Relaxed structures from a DFT study of the etch step (*Si)2(*SiCl)Si• + C2F6(g) → (*Si)2(*SiCl)SiF + CF3(CF2)(g) (the dangling bond taking F from C2F6) on Si(100)-(2×1), with one Cl on each dimer atom

They can include metastable forms and reference structures, such as a clean host or a free molecule. Learned potentials proposed many of the starting structures, and made any amorphous part.

A slab (C2Cl7F6H16Si56, net moment 1 μB), relaxed in r2SCAN+rVV10 with the first 32 atoms held:
87
Lattice="10.8715 0 0 0 10.8715 0 0 0 27.5" pbc="T T F"
H 0.805 0.805 6.004
H 6.24 0.804 6
H 1.913 1.913 6.004
H 7.35 1.914 6
H 3.523 3.523 6.004
H 8.958 3.522 6
H 4.63 4.63 6.004
H 10.068 4.632 6
H 0.804 6.24 6
H 6.241 6.241 6.004
H 1.914 7.35 6
H 7.348 7.348 6.004
H 3.522 8.958 6
H 8.959 8.959 6.004
H 4.632 10.068 6
H 10.066 10.066 6.004
Si 0 0 6.927
Si 5.436 0 6.927
Si 2.718 2.718 6.927
Si 8.154 2.718 6.927
Si 0 5.436 6.927
Si 5.436 5.436 6.927
Si 2.718 8.154 6.927
Si 8.154 8.154 6.927
Si 4.077 1.359 8.286
Si 9.513 1.359 8.286
Si 1.359 4.077 8.286
Si 6.795 4.077 8.286
Si 4.077 6.795 8.286
Si 9.513 6.795 8.286
Si 1.359 9.513 8.286
Si 6.795 9.513 8.286
Si 8.131 0.023 9.644
Si 5.455 2.698 9.644
Si 10.85 2.738 9.641
Si 8.178 5.413 9.642
Si 2.696 5.458 9.643
Si 0.02 8.134 9.642
Si 5.415 8.174 9.641
Si 2.741 10.848 9.642
Si 1.356 1.355 10.919
Si 4.075 4.079 10.925
Si 6.798 6.796 10.919
Si 9.511 9.514 10.924
Si 6.793 1.361 11.078
Si 9.514 4.073 11.078
Si 1.357 6.796 11.075
Si 4.08 9.511 11.077
Si 10.869 0.002 12.245
Si 2.714 2.717 12.242
Si 5.437 5.439 12.242
Si 8.151 8.156 12.245
Si 5.435 0.001 12.475
Si 8.152 2.719 12.476
Si 10.87 5.437 12.472
Si 2.716 8.155 12.471
Si 9.574 1.292 13.73
Si 4.005 1.423 13.722
Si 1.423 4.015 13.723
Si 6.73 4.149 13.724
Si 4.139 6.731 13.721
Si 9.442 6.858 13.724
Si 6.862 9.452 13.729
Si 1.295 9.581 13.723
Si 2.208 0.509 14.94
Si 0.499 2.221 14.934
Si 4.936 3.216 14.932
Si 3.241 4.914 14.893
Si 7.643 5.946 14.942
Si 5.93 7.657 14.933
Si 10.375 8.649 14.93
Si 8.665 10.36 14.945
Cl 5.492 2.649 16.835
Cl 2.695 0.026 16.883
Cl 0.01 2.749 16.867
Cl 8.123 5.458 16.885
Cl 0.031 8.122 16.854
Cl 5.395 8.153 16.862
Cl 8.186 10.838 16.891
F 2.458 6.084 18.051
F 2.765 3.962 18.398
F 5.069 5.41 18.664
C 2.745 5.163 18.974
C 4.126 5.466 19.602
F 1.802 5.182 19.912
F 4.118 6.684 20.142
F 4.397 4.57 20.548

A slab (C2Cl7F6H16Si56, net moment 1 μB), relaxed in r2SCAN+rVV10 with the first 32 atoms held:
87
Lattice="10.8715 0 0 0 10.8715 0 0 0 27.5" pbc="T T F"
H 0.805 0.805 6.004
H 6.24 0.804 6
H 1.913 1.913 6.004
H 7.35 1.914 6
H 3.523 3.523 6.004
H 8.958 3.522 6
H 4.63 4.63 6.004
H 10.068 4.632 6
H 0.804 6.24 6
H 6.241 6.241 6.004
H 1.914 7.35 6
H 7.348 7.348 6.004
H 3.522 8.958 6
H 8.959 8.959 6.004
H 4.632 10.068 6
H 10.066 10.066 6.004
Si 0 0 6.927
Si 5.436 0 6.927
Si 2.718 2.718 6.927
Si 8.154 2.718 6.927
Si 0 5.436 6.927
Si 5.436 5.436 6.927
Si 2.718 8.154 6.927
Si 8.154 8.154 6.927
Si 4.077 1.359 8.286
Si 9.513 1.359 8.286
Si 1.359 4.077 8.286
Si 6.795 4.077 8.286
Si 4.077 6.795 8.286
Si 9.513 6.795 8.286
Si 1.359 9.513 8.286
Si 6.795 9.513 8.286
Si 8.131 0.023 9.643
Si 5.455 2.698 9.644
Si 10.85 2.738 9.642
Si 8.177 5.413 9.642
Si 2.697 5.457 9.643
Si 0.021 8.133 9.643
Si 5.415 8.175 9.642
Si 2.741 10.848 9.642
Si 1.358 1.355 10.92
Si 4.075 4.079 10.927
Si 6.798 6.796 10.919
Si 9.511 9.514 10.922
Si 6.794 1.361 11.078
Si 9.512 4.074 11.077
Si 1.359 6.795 11.075
Si 4.08 9.513 11.077
Si 10.869 0.003 12.244
Si 2.715 2.716 12.244
Si 5.437 5.439 12.245
Si 8.152 8.156 12.242
Si 5.435 0.003 12.475
Si 8.152 2.719 12.476
Si 10.87 5.437 12.469
Si 2.717 8.155 12.47
Si 9.576 1.295 13.73
Si 4.008 1.425 13.726
Si 1.42 4.014 13.722
Si 6.728 4.145 13.726
Si 4.14 6.735 13.724
Si 9.445 6.859 13.719
Si 6.861 9.451 13.726
Si 1.293 9.579 13.72
Si 2.212 0.502 14.937
Si 0.505 2.216 14.937
Si 4.928 3.225 14.937
Si 3.234 4.92 14.888
Si 7.65 5.941 14.936
Si 5.94 7.652 14.933
Si 10.37 8.653 14.928
Si 8.661 10.365 14.94
Cl 0.037 2.73 16.878
Cl 5.448 2.698 16.862
Cl 8.144 5.449 16.875
Cl 0.006 8.137 16.859
Cl 5.432 8.132 16.871
Cl 2.703 10.87 16.874
Cl 8.175 10.852 16.882
F 1.722 5.45 18.024
F 3.867 5.427 18.366
F 2.746 7.916 18.699
C 2.676 5.571 18.949
C 2.581 6.963 19.615
F 2.52 4.617 19.862
F 1.385 7.108 20.184
F 3.526 7.084 20.545
